Relaxed structures: Im-3m Mo(110) on P2/c ScTaO4(110)

11 cells of Mo(110) on 2 of ScTaO4(110), with [1-13] along [001]; the film is strained by +0.9% and −2.4% in the plane and +0.5% along its normal. The learned potential PET-MAD placed the film on the substrate, for up to three pairs of terminations. DFT then relaxed up to 6 Å on each side of the interface, with the rest of the substrate held and the rest of the film rigid, and the same atoms of each slab alone.

The interface (Mo66O80Sc20Ta20), relaxed in r2SCAN+rVV10:
186
Lattice="5.1084 0 0 -0.2442 14.8684 0 0 0 44.8" pbc="T T F"
O 1.364 0.898 6.877
O 1.822 4.347 6.94
O 1.242 8.332 6.877
O 1.7 11.781 6.94
Sc 1.596 6.354 7.51
Sc 1.474 13.788 7.51
Ta 1.345 2.64 7.62
Ta 1.222 10.075 7.62
O 4.725 3.022 8.033
O 4.603 10.456 8.033
O 3.352 6.916 8.131
O 3.229 14.351 8.131
O 2.232 2.359 9.255
O 0.611 6.033 9.268
O 2.11 9.793 9.255
O 0.489 13.467 9.268
Sc 4.025 3.192 9.905
Ta 4.027 6.923 9.857
Sc 3.903 10.627 9.905
Ta 3.905 14.357 9.857
O 4.88 1.213 10.104
O 3.115 5.03 10.139
O 4.758 8.648 10.104
O 2.993 12.464 10.139
O 2.382 7.325 10.909
O 2.26 14.759 10.909
O 0.668 3.717 10.956
O 0.546 11.152 10.956
Sc 1.496 1.682 11.17
Ta 1.472 5.409 11.171
Sc 1.373 9.116 11.17
Ta 1.349 12.844 11.171
O 4.951 6.382 11.701
O 4.829 13.817 11.701
O 3.219 2.675 11.825
O 3.097 10.109 11.825
O 2.223 5.328 12.899
O 2.101 12.762 12.899
O 0.537 1.627 12.999
O 0.415 9.061 12.999
Ta 4.014 2.616 13.534
Sc 3.953 6.332 13.535
Ta 3.892 10.05 13.534
Sc 3.831 13.766 13.535
O 4.777 4.335 13.739
O 4.655 11.769 13.739
O 3.092 0.713 13.772
O 2.97 8.148 13.772
O 2.383 2.98 14.598
O 0.575 6.793 14.63
O 2.261 10.414 14.598
O 0.453 14.227 14.63
Ta 1.46 1.078 14.835
Sc 1.399 4.796 14.835
Ta 1.338 8.512 14.835
Sc 1.277 12.23 14.835
O 4.937 2.066 15.371
O 4.815 9.5 15.371
O 3.13 5.8 15.471
O 3.007 13.234 15.471
O 2.223 0.995 16.564
O 2.101 8.429 16.564
O 0.415 4.729 16.664
O 0.293 12.163 16.664
Sc 3.953 1.999 17.201
Ta 3.892 5.717 17.2
Sc 3.831 9.433 17.201
Ta 3.77 13.151 17.2
O 4.777 0.002 17.405
O 2.97 3.815 17.438
O 4.655 7.436 17.405
O 2.847 11.249 17.438
O 0.575 2.46 18.296
O 2.261 6.082 18.263
O 0.453 9.895 18.296
O 2.139 13.516 18.263
Sc 1.399 0.463 18.5
Ta 1.338 4.179 18.501
Sc 1.277 7.897 18.5
Ta 1.216 11.614 18.501
O 4.815 5.168 19.037
O 4.693 12.602 19.037
O 3.129 1.467 19.137
O 3.007 8.901 19.137
O 2.102 4.09 20.231
O 1.989 11.535 20.226
O 0.439 0.411 20.326
O 0.313 7.844 20.312
Ta 3.914 1.37 20.85
Ta 3.788 8.825 20.848
Sc 3.831 5.07 20.87
Sc 3.721 12.531 20.86
O 4.539 10.545 21.041
O 4.67 3.082 21.082
O 2.869 6.899 21.12
O 2.753 14.337 21.089
O 2.326 1.732 21.995
O 0.422 5.541 21.978
O 2.208 9.184 21.986
O 0.308 12.991 21.968
Sc 1.17 10.986 22.132
Sc 1.309 3.539 22.188
Ta 1.217 7.247 22.157
Ta 1.128 14.685 22.183
O 4.866 0.818 22.73
O 4.731 8.308 22.657
O 3.008 4.501 22.828
O 2.861 11.979 22.844
O 1.848 7.234 23.889
O 0.27 10.984 23.933
O 1.88 14.565 23.862
O 0.521 3.6 24.054
Sc 3.569 8.098 24.297
Sc 3.749 0.681 24.427
Ta 4.016 4.389 24.44
Ta 3.779 11.668 24.465
O 4.323 6.254 24.783
O 3.053 9.972 25.083
O 3.289 2.605 25.169
O 4.139 13.459 25.301
Mo 3.92 6.603 26.85
Mo 4.319 9.356 26.948
Mo 2.023 10.785 26.885
Mo 2.508 13.485 26.877
Mo 3.066 1.313 27.05
Mo 0.701 2.605 27.04
Mo 3.382 3.918 27.038
Mo 1.132 5.29 27.026
Mo 1.515 7.982 27.006
Mo 4.902 12.147 27.048
Mo 0.09 14.846 26.975
Mo 2.521 5.983 29.149
Mo 0.167 7.361 29.109
Mo 2.947 8.693 29.084
Mo 0.609 10.061 29.127
Mo 3.371 11.414 29.103
Mo 3.79 14.114 29.13
Mo 1.688 0.573 29.179
Mo 4.449 1.947 29.174
Mo 2.079 3.283 29.21
Mo 4.858 4.665 29.165
Mo 1.051 12.756 29.162
Mo 3.071 1.254 31.407
Mo 0.72 2.622 31.4
Mo 3.482 3.974 31.404
Mo 1.141 5.334 31.393
Mo 3.904 6.685 31.385
Mo 1.562 8.027 31.373
Mo 4.333 9.377 31.366
Mo 1.988 10.717 31.369
Mo 4.76 12.079 31.38
Mo 2.417 13.415 31.393
Mo 0.064 14.783 31.392
Mo 1.687 0.589 33.619
Mo 4.451 1.941 33.619
Mo 2.107 3.293 33.619
Mo 4.871 4.644 33.619
Mo 2.526 5.996 33.619
Mo 0.182 7.348 33.619
Mo 2.946 8.699 33.619
Mo 0.602 10.051 33.619
Mo 3.366 11.403 33.619
Mo 1.022 12.754 33.619
Mo 3.787 14.106 33.619
Mo 3.071 1.267 35.855
Mo 0.726 2.619 35.855
Mo 3.49 3.97 35.855
Mo 1.146 5.322 35.855
Mo 3.91 6.674 35.855
Mo 1.566 8.025 35.855
Mo 4.33 9.377 35.855
Mo 1.986 10.729 35.855
Mo 4.75 12.08 35.855
Mo 2.406 13.432 35.855
Mo 0.062 14.784 35.855
Mo 1.688 0.59 37.988
Mo 4.453 1.941 37.988
Mo 2.108 3.293 37.988
Mo 4.873 4.645 37.988
Mo 2.529 5.996 37.988
Mo 0.184 7.348 37.988
Mo 2.949 8.7 37.988
Mo 0.604 10.051 37.988
Mo 3.368 11.403 37.988
Mo 1.024 12.755 37.988
Mo 3.788 14.106 37.988

The strained slab of Im-3m Mo(110) alone (Mo66), relaxed in r2SCAN+rVV10:
66
Lattice="5.1084 0 0 -0.2442 14.8684 0 0 0 24" pbc="T T F"
Mo 3.06 1.253 6.508
Mo 0.716 2.605 6.508
Mo 3.481 3.956 6.508
Mo 1.137 5.308 6.508
Mo 3.901 6.66 6.508
Mo 1.556 8.011 6.508
Mo 4.32 9.363 6.508
Mo 1.976 10.715 6.508
Mo 4.741 12.066 6.508
Mo 2.397 13.418 6.508
Mo 0.052 14.769 6.508
Mo 1.677 0.576 8.63
Mo 4.442 1.928 8.629
Mo 2.098 3.28 8.629
Mo 4.862 4.631 8.629
Mo 2.518 5.983 8.629
Mo 0.173 7.335 8.629
Mo 2.938 8.686 8.629
Mo 0.593 10.038 8.629
Mo 3.358 11.39 8.629
Mo 1.014 12.741 8.629
Mo 3.778 14.093 8.63
Mo 3.061 1.252 10.877
Mo 0.716 2.605 10.877
Mo 3.481 3.956 10.877
Mo 1.136 5.308 10.876
Mo 3.9 6.659 10.877
Mo 1.556 8.011 10.877
Mo 4.321 9.363 10.877
Mo 1.976 10.714 10.877
Mo 4.741 12.066 10.877
Mo 2.396 13.418 10.877
Mo 0.052 14.769 10.877
Mo 1.678 0.577 13.112
Mo 4.442 1.928 13.112
Mo 2.098 3.28 13.112
Mo 4.862 4.632 13.112
Mo 2.518 5.983 13.112
Mo 0.174 7.335 13.112
Mo 2.938 8.687 13.112
Mo 0.594 10.038 13.112
Mo 3.358 11.39 13.112
Mo 1.014 12.742 13.112
Mo 3.778 14.093 13.112
Mo 3.062 1.254 15.348
Mo 0.718 2.606 15.348
Mo 3.482 3.958 15.348
Mo 1.138 5.309 15.348
Mo 3.902 6.661 15.348
Mo 1.558 8.013 15.348
Mo 4.322 9.364 15.348
Mo 1.978 10.716 15.348
Mo 4.742 12.068 15.348
Mo 2.398 13.419 15.348
Mo 0.053 14.771 15.348
Mo 1.68 0.577 17.481
Mo 4.444 1.929 17.481
Mo 2.1 3.28 17.481
Mo 4.864 4.632 17.481
Mo 2.52 5.984 17.481
Mo 0.176 7.335 17.481
Mo 2.94 8.687 17.481
Mo 0.596 10.039 17.481
Mo 3.36 11.39 17.481
Mo 1.016 12.742 17.481
Mo 3.78 14.094 17.481
